Relaxed surfaces of Ti4MoN6 (C2/m)

Miller indices refer to the conventional cell with roughly a = 5.1 Å, b = 8.9 Å, c = 5.1 Å, beta = 109.5°. A slab's termination, or an adsorbate's site, needn't be the most stable one. Unless it was free, the lattice is the bulk crystal's, which may come from another functional.

A (131) slab (5 Mo, 30 N and 20 Ti atoms), relaxed in r2SCAN:
55
Lattice="6.6177 0 0 2.6825 7.9807 0 0 0 23.2051" pbc="T T F"
N 3.687 0.996 7.222
N 6.318 2.205 7.42
N 4.866 5.029 7.375
N 7.635 6.429 7.432
N 3.65 7.638 7.401
Ti 4.38 3.042 7.547
N 2.468 3.607 7.465
Ti 2.9 5.592 7.466
Ti 5.635 6.909 7.529
Mo 5.528 0.373 7.635
Ti 1.7 1.712 7.564
N 2.968 5.654 9.365
N 5.657 0.33 9.509
N 1.629 1.681 9.462
Ti 6.291 2.48 9.509
N 4.306 2.97 9.495
Mo 5.064 4.971 9.526
N 5.663 7.042 9.465
Ti 3.722 7.615 9.546
Ti 2.351 3.654 9.587
N 7.031 4.311 9.585
Ti 7.54 6.242 9.582
N 6.262 2.334 11.528
Ti 5.569 7.017 11.482
Ti 5.64 0.356 11.631
Mo 1.662 1.663 11.603
Ti 4.302 2.971 11.574
N 2.39 3.71 11.625
N 5.052 4.978 11.625
N 7.573 6.328 11.581
N 3.617 7.597 11.58
N 3.681 0.992 11.677
Ti 7.056 4.29 11.723
Ti 5.086 5.065 13.623
N 5.594 6.996 13.62
Ti 3.656 7.653 13.618
N 5.636 0.357 13.711
Ti 3.652 0.846 13.696
N 1.696 1.645 13.743
N 4.286 2.996 13.696
Ti 2.285 3.692 13.659
N 6.962 4.265 13.74
Mo 7.561 6.336 13.679
N 3.04 5.653 13.84
Ti 1.624 1.614 15.641
Mo 4.414 2.953 15.571
Ti 5.562 0.285 15.659
Ti 6.99 4.398 15.676
Ti 3.107 5.715 15.739
N 3.54 7.699 15.74
N 3.625 1.121 15.785
N 2.357 3.668 15.804
N 4.99 4.878 15.773
N 7.759 6.277 15.83
N 6.255 2.33 15.983

A (10-1) slab (5 Mo, 30 N and 20 Ti atoms, net moment 3.3 μB), relaxed in r2SCAN:
55
Lattice="5.9153 0 0 0 8.8693 0 0 0 23.1776" pbc="T T F"
N 1.448 0 7.23
N 4.45 0 7.235
N 1.559 2.867 7.416
N 4.348 2.871 7.408
Mo 2.974 4.435 7.45
N 1.559 6.002 7.416
N 4.348 5.998 7.408
Ti 0.012 1.482 7.509
Ti 0.012 7.387 7.509
Ti 2.939 1.432 7.55
Ti 2.939 7.437 7.55
Mo 4.48 0 9.447
N 0.011 4.435 9.427
N 2.938 4.435 9.442
N 2.992 1.521 9.493
N 5.903 1.536 9.48
Ti 1.436 2.985 9.522
Ti 4.461 3.045 9.533
Ti 4.461 5.825 9.533
Ti 1.436 5.884 9.522
N 2.992 7.348 9.493
N 5.903 7.334 9.48
N 1.493 0 11.556
N 4.415 0 11.622
Ti 2.954 1.448 11.589
Ti 5.912 1.381 11.589
N 1.455 2.891 11.6
N 4.453 2.891 11.577
Mo 5.912 4.435 11.589
N 1.455 5.978 11.6
N 4.453 5.978 11.577
Ti 2.954 7.421 11.589
Ti 5.912 7.489 11.589
Ti 1.447 3.045 13.645
Ti 1.447 5.825 13.645
Mo 1.428 0 13.731
N 0.006 1.536 13.697
N 2.916 1.521 13.685
Ti 4.472 2.985 13.655
N 2.971 4.435 13.735
Ti 4.472 5.884 13.655
N 0.006 7.334 13.697
N 2.916 7.348 13.685
N 5.898 4.435 13.751
Ti 2.969 1.432 15.627
Ti 2.969 7.437 15.627
Ti 5.897 1.482 15.669
Mo 2.935 4.435 15.728
Ti 5.897 7.387 15.669
N 1.56 2.871 15.77
N 4.349 2.867 15.762
N 1.56 5.998 15.77
N 4.349 6.002 15.762
N 1.458 0 15.943
N 4.461 0 15.948

A (021) slab (4 Mo, 24 N and 16 Ti atoms), relaxed in r2SCAN:
44
Lattice="5.1429 0 0 0.8265 6.5659 0 0 0 27.2012" pbc="T T F"
N 4.1 0.972 7.447
Ti 4.043 5.895 7.776
N 3.417 3.925 7.879
N 1.646 0.097 8.283
Ti 2.708 2.114 8.266
N 0.94 2.858 8.961
Mo 1.849 4.766 8.95
Ti 5.176 0.934 9.058
N 5.135 5.695 9.431
Ti 4.492 3.825 9.684
N 3.485 2.004 9.999
N 2.566 4.637 10.629
Ti 1.655 2.685 10.965
N 0.879 0.862 11.113
Ti 0.812 5.682 11.52
N 5.121 3.705 11.606
Mo 4.313 1.775 12.022
N 4.254 6.433 12.297
Ti 3.419 4.521 12.51
N 2.538 2.709 12.796
Ti 1.761 0.843 12.979
N 1.685 5.525 13.325
N 5.111 1.616 13.876
Ti 5.034 6.298 14.222
N 4.258 4.433 14.405
Ti 3.377 2.621 14.691
N 2.542 0.708 14.904
Mo 2.483 5.367 15.179
N 1.675 3.436 15.595
Ti 0.841 1.459 15.681
N 5.917 6.28 16.089
Ti 5.141 4.456 16.236
N 4.23 2.505 16.572
N 3.311 5.137 17.202
Ti 2.303 3.317 17.517
N 1.661 1.446 17.771
Ti 1.619 6.207 18.143
N 0.713 4.283 18.241
Mo 4.947 2.375 18.251
N 4.323 0.478 18.918
Ti 4.088 5.028 18.935
N 3.379 3.216 19.322
Ti 2.753 1.247 19.425
N 2.696 6.169 19.754

A (110) slab (3 Mo, 18 N and 12 Ti atoms), relaxed in r2SCAN:
33
Lattice="5.1263 0 0 -0.8753 5.0718 0 0 0 26.7367" pbc="T T F"
N 1.113 1.981 7.489
Ti 4.542 0.955 7.858
N 2.183 4.701 8.051
Ti 0.579 3.627 8.566
N 3.877 2.424 8.796
Mo 2.082 1.236 8.915
N 0.339 0.126 9.348
Ti 3.008 3.998 9.89
N 1.298 2.852 10.162
Ti 4.717 1.71 10.644
N 3.065 0.57 10.879
N 3.784 3.247 11.602
Ti 2.032 2.098 11.941
N 0.443 0.886 12.279
Ti 2.987 4.883 12.703
N 1.33 3.68 13.073
Mo -0.438 2.536 13.368
N 2.921 1.392 13.663
Ti 1.264 0.189 14.034
N 3.808 4.185 14.457
Ti 2.219 2.974 14.796
N 0.467 1.824 15.134
N 1.186 4.502 15.858
Ti -0.466 3.362 16.092
N 2.953 2.22 16.575
Ti 1.243 1.074 16.847
N 3.912 4.945 17.389
Mo 2.169 3.836 17.822
N 0.374 2.648 17.941
Ti 3.672 1.445 18.17
N 2.068 0.371 18.686
Ti -0.291 4.117 18.879
N 3.138 3.091 19.247
